Relaxed surfaces of Pd3Sn2Sb (Cmcm)

Miller indices refer to the conventional cell with roughly a = 12.3 Å, b = 7.1 Å, c = 5.7 Å. A slab's termination, or an adsorbate's site, needn't be the most stable one. Unless it was free, the lattice is the bulk crystal's, which may come from another functional.

A (010) slab with H added as an adsorbate (HPd18Sb6Sn12), relaxed in RPBE with the first 24 atoms held:
37
Lattice="5.7753 0 0 0 12.4359 0 0 0 23.8683" pbc="T T F"
Sb 4.331 0 5.987
Sn 4.331 4.114 6.14
Sn 4.331 8.322 6.14
Pd 2.912 1.994 7.212
Pd 5.751 1.994 7.212
Pd 2.892 6.218 7.203
Pd 5.771 6.218 7.203
Pd 2.912 10.441 7.212
Pd 5.751 10.441 7.212
Sn 1.444 4.103 8.24
Sn 1.444 8.333 8.24
Sb 1.444 0 8.304
Sb 4.331 6.218 9.487
Sn 4.331 2.106 9.557
Sn 4.331 10.33 9.557
Pd 0 0 10.684
Pd 2.888 0 10.684
Pd 0 4.171 10.684
Pd 2.888 4.171 10.684
Pd 0 8.265 10.684
Pd 2.888 8.265 10.684
Sn 1.444 2.106 11.811
Sn 1.444 10.33 11.811
Sb 1.444 6.218 11.881
Sb 4.331 0.001 13.058
Sn 4.331 4.07 13.088
Sn 4.331 8.367 13.088
Pd 0.024 1.996 14.169
Pd 2.864 1.996 14.169
Pd 2.905 6.218 14.246
Pd 5.758 6.218 14.246
Pd 0.024 10.442 14.169
Pd 2.864 10.442 14.169
Sn 1.444 4.097 15.247
Sn 1.444 8.34 15.246
H 4.331 6.218 15.3
Sb 1.444 0 15.386

A (010) slab with H added as an adsorbate (HPd18Sb6Sn12), relaxed in RPBE with the first 24 atoms held:
37
Lattice="5.7753 0 0 0 12.4359 0 0 0 23.8683" pbc="T T F"
Sb 4.331 0 5.987
Sn 4.331 4.114 6.14
Sn 4.331 8.322 6.14
Pd 2.912 1.994 7.212
Pd 5.751 1.994 7.212
Pd 2.892 6.218 7.203
Pd 5.771 6.218 7.203
Pd 2.912 10.441 7.212
Pd 5.751 10.441 7.212
Sn 1.444 4.103 8.24
Sn 1.444 8.333 8.24
Sb 1.444 0 8.304
Sb 4.331 6.218 9.487
Sn 4.331 2.106 9.557
Sn 4.331 10.33 9.557
Pd 0 0 10.684
Pd 2.888 0 10.684
Pd 0 4.171 10.684
Pd 2.888 4.171 10.684
Pd 0 8.265 10.684
Pd 2.888 8.265 10.684
Sn 1.444 2.106 11.811
Sn 1.444 10.33 11.811
Sb 1.444 6.218 11.881
Sb 4.331 -0.001 13.077
Sn 4.331 4.118 13.14
Sn 4.331 8.337 13.131
Pd 0.023 2.002 14.162
Pd 2.865 2.002 14.162
Pd 0.004 6.236 14.167
Pd 2.884 6.236 14.167
Pd 0.023 10.44 14.164
Pd 2.865 10.44 14.164
Sn 1.444 4.129 15.207
Sn 1.444 8.332 15.209
Sb 1.444 0.002 15.378
H 1.444 8.336 16.972
